Relaxed structures from a DFT study of these cases:
- Sb in place of one Ta atom in the top plane of the Ta(110) surface
- Sb in place of one Ta atom 2.2 Å below the Ta(110) surface
- Sb in place of one Ta atom 4.6 Å below the Ta(110) surface

They can include metastable forms, forms that only their symmetry keeps from distorting, and reference structures, such as a clean host or a free molecule. Many lattices were held, and may come from another functional. Learned potentials proposed many of the starting structures, and made any amorphous part.

A slab (1 Sb and 47 Ta atoms), relaxed in rev-vdW-DF2 with the first 16 atoms held:
48
Lattice="8.0841 0 0 -2.6947 7.6218 0 0 0 25.2" pbc="T T F"
Ta 4.042 0 5.5
Ta 6.737 0.953 5.5
Ta 1.347 1.906 5.5
Ta 4.042 2.858 5.5
Ta -1.347 3.811 5.5
Ta 1.347 4.764 5.5
Ta 4.042 5.716 5.5
Ta -1.347 6.669 5.5
Ta 0 0 7.834
Ta 2.695 0.953 7.834
Ta 5.389 1.906 7.834
Ta 0 2.858 7.834
Ta 2.695 3.811 7.834
Ta 5.389 4.764 7.834
Ta 0 5.716 7.834
Ta 2.695 6.669 7.834
Ta 1.345 1.908 10.148
Ta -1.345 3.81 10.148
Ta 4.04 0.002 10.154
Ta 6.734 0.95 10.153
Ta 4.042 2.859 10.157
Ta 1.35 4.768 10.153
Ta 4.044 5.715 10.153
Ta -1.347 6.67 10.157
Ta 0.003 0.012 12.502
Ta 2.702 0.948 12.482
Ta 5.398 1.913 12.503
Ta 0 2.859 12.512
Ta 2.686 3.806 12.502
Ta 5.382 4.77 12.482
Ta -0.003 5.707 12.502
Ta 2.695 6.67 12.497
Ta 6.723 0.936 14.84
Ta 1.338 1.913 14.813
Ta 4.042 2.86 14.805
Ta -1.34 3.806 14.813
Ta 1.36 4.784 14.84
Ta -1.348 6.671 14.805
Ta 4.028 0.011 14.863
Ta 4.055 5.708 14.863
Ta 5.283 1.86 17.044
Ta 2.799 3.858 17.044
Ta 0.007 5.833 17.044
Ta 5.38 7.509 17.043
Ta 2.637 0.994 17.114
Ta 5.444 4.726 17.114
Ta 2.694 6.671 17.119
Sb -0.004 2.861 17.437

A slab (1 Sb and 47 Ta atoms), relaxed in rev-vdW-DF2 with the first 16 atoms held:
48
Lattice="8.0841 0 0 -2.6947 7.6218 0 0 0 25.2" pbc="T T F"
Ta 4.042 0 5.5
Ta 6.737 0.953 5.5
Ta 1.347 1.906 5.5
Ta 4.042 2.858 5.5
Ta -1.347 3.811 5.5
Ta 1.347 4.764 5.5
Ta 4.042 5.716 5.5
Ta -1.347 6.669 5.5
Ta 0 0 7.834
Ta 2.695 0.953 7.834
Ta 5.389 1.906 7.834
Ta 0 2.858 7.834
Ta 2.695 3.811 7.834
Ta 5.389 4.764 7.834
Ta 0 5.716 7.834
Ta 2.695 6.669 7.834
Ta 1.346 1.904 10.143
Ta 6.711 3.827 10.136
Ta 1.371 7.603 10.136
Ta 6.741 0.955 10.164
Ta 4.036 2.854 10.165
Ta 1.345 4.756 10.165
Ta 4.041 5.715 10.15
Ta -1.347 6.674 10.164
Ta 2.739 0.918 12.416
Ta -0.048 2.888 12.416
Ta 0.002 0.004 12.514
Ta 5.387 1.903 12.5
Ta 2.688 3.802 12.514
Ta 5.377 4.769 12.52
Ta -0.002 5.714 12.5
Ta 2.703 6.659 12.52
Ta 4.016 0.013 14.836
Sb 1.344 1.902 14.753
Ta -1.327 3.791 14.836
Ta 6.689 0.935 14.876
Ta 4.083 2.87 14.876
Ta 1.344 4.807 14.876
Ta 4.04 5.713 14.872
Ta -1.349 6.619 14.876
Ta 2.731 0.922 17.122
Ta 5.386 1.902 17.13
Ta -0.042 2.883 17.122
Ta 2.704 3.825 17.119
Ta 5.392 4.757 17.091
Ta -0.003 5.713 17.13
Ta 2.686 6.67 17.092
Ta 5.374 7.601 17.119

A slab (1 Sb and 47 Ta atoms), relaxed in rev-vdW-DF2 with the first 16 atoms held:
48
Lattice="8.0841 0 0 -2.6947 7.6218 0 0 0 25.2" pbc="T T F"
Ta 4.042 0 5.5
Ta 6.737 0.953 5.5
Ta 1.347 1.906 5.5
Ta 4.042 2.858 5.5
Ta -1.347 3.811 5.5
Ta 1.347 4.764 5.5
Ta 4.042 5.716 5.5
Ta -1.347 6.669 5.5
Ta 0 0 7.834
Ta 2.695 0.953 7.834
Ta 5.389 1.906 7.834
Ta 0 2.858 7.834
Ta 2.695 3.811 7.834
Ta 5.389 4.764 7.834
Ta 0 5.716 7.834
Ta 2.695 6.669 7.834
Ta 6.761 0.935 10.098
Ta 4.017 2.875 10.098
Ta 1.347 1.905 10.154
Ta -1.34 3.821 10.154
Ta 1.348 4.762 10.175
Ta 4.042 5.716 10.154
Ta -1.349 6.669 10.175
Ta 1.34 7.611 10.153
Ta 8.062 0.016 12.511
Ta 2.625 0.933 12.516
Sb 5.389 1.906 12.508
Ta 0.069 2.878 12.516
Ta 2.717 3.795 12.511
Ta 5.385 4.835 12.516
Ta 0 5.716 12.514
Ta 2.699 6.597 12.516
Ta 1.347 4.763 14.845
Ta -1.348 6.669 14.845
Ta 4.042 0 14.855
Ta 6.758 0.937 14.932
Ta 1.347 1.905 14.865
Ta 4.021 2.873 14.933
Ta 6.736 3.81 14.855
Ta 4.042 5.716 14.865
Ta 2.706 0.952 17.097
Ta 5.388 1.904 17.115
Ta -0.013 2.857 17.097
Ta 2.656 3.836 17.127
Ta 5.392 4.751 17.097
Ta -0.001 5.715 17.122
Ta 2.69 6.679 17.097
Ta -2.658 7.594 17.127
